Relaxed structures: Li(110) on CaF2(110) (fluorite structure)

The metal film is strained to fit the substrate, and the learned potential PET-MAD placed it. DFT then relaxed the substrate's upper half and the film's two nearest planes, with the rest of the film rigid.

The strained film alone (40 Li atoms), relaxed in r2SCAN+rVV10:
40
Lattice="3.8298 5.4162 0 -11.4894 5.4162 0 0 0 28.6398" pbc="T T F"
Li 1.417 2.846 14.739
Li -5.666 8.84 14.829
Li -2.103 2.838 14.921
Li -5.885 2.832 15.016
Li -1.316 5.636 16.519
Li -4.619 6.362 16.485
Li 1.937 5.5 16.552
Li -10.259 5.608 16.696
Li -7.874 7.813 16.803
Li -7.394 4.301 17.018
Li -0.146 2.896 17.18
Li -3.854 3.229 17.219
Li -2.7 7.291 18.915
Li -5.924 8.575 18.937
Li 1.994 3.613 19.128
Li 0.589 6.484 19.141
Li -1.777 4.173 19.236
Li -5.203 5.018 19.187
Li -8.28 6.104 19.235
Li -0.013 0.826 19.266
Li -5.512 2.629 21.671
Li -2.448 2.629 21.671
Li 0.616 2.629 21.671
Li -9.724 5.337 21.671
Li -6.661 5.337 21.671
Li -3.597 5.337 21.671
Li -0.533 5.337 21.671
Li 2.531 5.337 21.671
Li -7.809 8.045 21.671
Li -4.746 8.045 21.671
Li -0.341 1.275 24.127
Li -7.618 3.983 24.127
Li -4.554 3.983 24.127
Li -1.49 3.983 24.127
Li 1.574 3.983 24.127
Li -8.767 6.691 24.127
Li -5.703 6.691 24.127
Li -2.639 6.691 24.127
Li 0.425 6.691 24.127
Li -6.852 9.399 24.127

The substrate's slab alone (20 Ca and 40 F atoms), relaxed in r2SCAN+rVV10:
60
Lattice="3.8298 5.4162 0 -11.4894 5.4162 0 0 0 28.6398" pbc="T T F"
F -1.915 1.294 5.5
F -5.745 4.127 5.501
F -1.915 4.127 5.501
F 1.915 4.127 5.501
F -9.575 6.711 5.5
F -5.745 6.711 5.5
F -1.915 6.711 5.5
F -5.745 9.543 5.501
Ca 0 0.003 5.657
Ca -7.66 5.419 5.657
Ca -3.83 5.419 5.657
Ca 0 5.419 5.657
F 0 1.362 7.443
Ca -5.745 2.71 7.361
Ca -1.915 2.71 7.361
Ca 1.915 2.71 7.361
F -7.66 4.058 7.443
F -3.83 4.058 7.443
F 0 4.058 7.443
F -7.66 6.779 7.443
F -3.83 6.778 7.443
F 0 6.779 7.443
Ca -5.745 8.126 7.361
F -7.66 9.475 7.443
Ca 0 0 9.341
F -1.915 1.354 9.341
F -5.745 4.062 9.341
F -1.915 4.062 9.341
F 1.915 4.062 9.341
Ca -7.66 5.416 9.341
Ca -3.83 5.416 9.341
Ca 0 5.416 9.341
F -9.575 6.77 9.341
F -5.745 6.77 9.341
F -1.915 6.77 9.341
F -5.745 9.478 9.341
F 0 1.36 11.239
F -7.66 4.056 11.239
F -3.83 4.056 11.239
F 0 4.056 11.239
F -7.66 6.776 11.239
F -3.83 6.776 11.239
F 0 6.776 11.239
F -7.66 9.473 11.239
Ca -5.745 2.708 11.322
Ca -1.915 2.708 11.322
Ca 1.915 2.708 11.322
Ca -5.745 8.125 11.322
Ca 0 0.001 13.025
Ca -7.66 5.417 13.025
Ca -3.83 5.417 13.025
Ca 0 5.417 13.025
F -1.915 1.293 13.18
F -5.745 4.126 13.18
F -1.915 4.126 13.18
F 1.915 4.126 13.18
F -9.575 6.71 13.18
F -5.745 6.71 13.18
F -1.915 6.71 13.18
F -5.745 9.542 13.18

The strained film alone (40 Li atoms), relaxed in r2SCAN+rVV10:
40
Lattice="3.8298 5.4162 0 -11.4894 5.4162 0 0 0 28.6398" pbc="T T F"
Li -1.576 0.84 15.414
Li -5.789 3.548 15.414
Li -2.725 3.548 15.414
Li 0.339 3.548 15.414
Li -10.001 6.256 15.414
Li -6.937 6.256 15.414
Li -3.874 6.256 15.414
Li -0.81 6.256 15.414
Li -8.086 8.964 15.414
Li -5.023 8.964 15.414
Li -3.681 2.192 17.861
Li -0.617 2.192 17.861
Li -7.893 4.9 17.861
Li -4.83 4.9 17.861
Li -1.766 4.9 17.861
Li 1.298 4.9 17.861
Li -9.042 7.608 17.861
Li -5.979 7.608 17.861
Li -2.915 7.608 17.861
Li -7.127 10.316 17.861
Li -1.575 0.838 20.322
Li -5.788 3.546 20.322
Li -2.724 3.546 20.322
Li 0.34 3.546 20.322
Li -10 6.254 20.322
Li -6.937 6.254 20.322
Li -3.873 6.254 20.322
Li -0.809 6.254 20.322
Li -8.086 8.962 20.322
Li -5.022 8.962 20.322
Li -3.681 2.192 22.778
Li -0.617 2.192 22.778
Li -7.894 4.9 22.778
Li -4.83 4.9 22.778
Li -1.766 4.9 22.778
Li 1.297 4.9 22.778
Li -9.043 7.608 22.778
Li -5.979 7.608 22.778
Li -2.915 7.608 22.778
Li -7.128 10.316 22.778
